Relaxed surfaces of OsIr2Te8 (P-1)

Miller indices refer to the conventional cell with roughly a = 6.5 Å, b = 6.5 Å, c = 6.5 Å, alpha = 90.9°, beta = 90.9°, gamma = 90.9°. A slab's termination, or an adsorbate's site, needn't be the most stable one. Unless it was free, the lattice is the bulk crystal's, which may come from another functional.

A (011) slab (12 Ir, 6 Os and 48 Te atoms), relaxed in r2SCAN+rVV10:
66
Lattice="11.1745 0 0 3.7563 10.5492 0 0 0 28.0935" pbc="T T F"
Te 6.156 4.72 7.047
Te 8.836 5.236 7.185
Ir 9.675 10.142 7.891
Te 11.256 7.921 8.114
Te 4.3 1.766 8.177
Te 7.905 8.446 8.276
Te 12.172 3.374 8.355
Te 7.929 2.561 9.444
Te 4.055 7.84 9.425
Ir 5.609 3.858 9.5
Os 9.212 6.519 9.462
Os 1.935 1.284 9.577
Ir 12.98 9.224 9.74
Te 3.363 5.106 9.847
Te 10.768 10.514 10.088
Te 10.75 0.694 10.54
Te 10.746 4.611 10.494
Te 6.967 5.868 10.558
Te 6.918 9.775 10.57
Te 2.331 2.544 11.734
Ir 9.368 2.659 11.739
Te 9.745 7.812 11.707
Ir 5.556 7.851 11.733
Te 5.157 2.545 11.793
Te 12.603 7.806 11.869
Te 4.143 5.891 12.83
Te 8.018 0.681 12.941
Te 7.894 4.571 12.926
Te 4.171 9.844 12.934
Ir 1.817 1.298 14.047
Te 10.717 2.657 14.035
Os 5.538 3.94 14.019
Ir 9.282 6.572 14.047
Te 6.931 7.824 14.023
Te 11.633 5.321 14.07
Os 13.026 9.205 14.074
Te 7.847 10.488 14.058
Te 6.79 1.915 15.153
Te 3.218 3.301 15.159
Te 10.67 8.574 15.167
Te 3.247 7.254 15.264
Te 5.961 5.339 16.225
Te 9.651 0.051 16.301
Te 1.302 0.052 16.359
Te 8.819 5.333 16.387
Ir 13.008 5.294 16.36
Ir 9.196 10.486 16.355
Te 11.646 3.369 17.524
Te 11.597 7.277 17.535
Te 4.058 1.902 17.554
Te 7.818 8.534 17.6
Te 7.796 2.631 18.005
Te 4.027 8.038 18.246
Ir 5.584 3.921 18.354
Os 1.698 1.312 18.516
Te 6.878 0.035 18.649
Os 9.352 6.626 18.631
Ir 12.955 9.287 18.593
Te 3.334 5.304 18.669
Te 6.392 9.771 19.739
Te 10.659 4.699 19.818
Te 10.508 0.829 19.917
Te 7.308 5.224 19.979
Ir 8.889 3.003 20.203
Te 9.728 7.909 20.908
Te 12.408 8.425 21.047
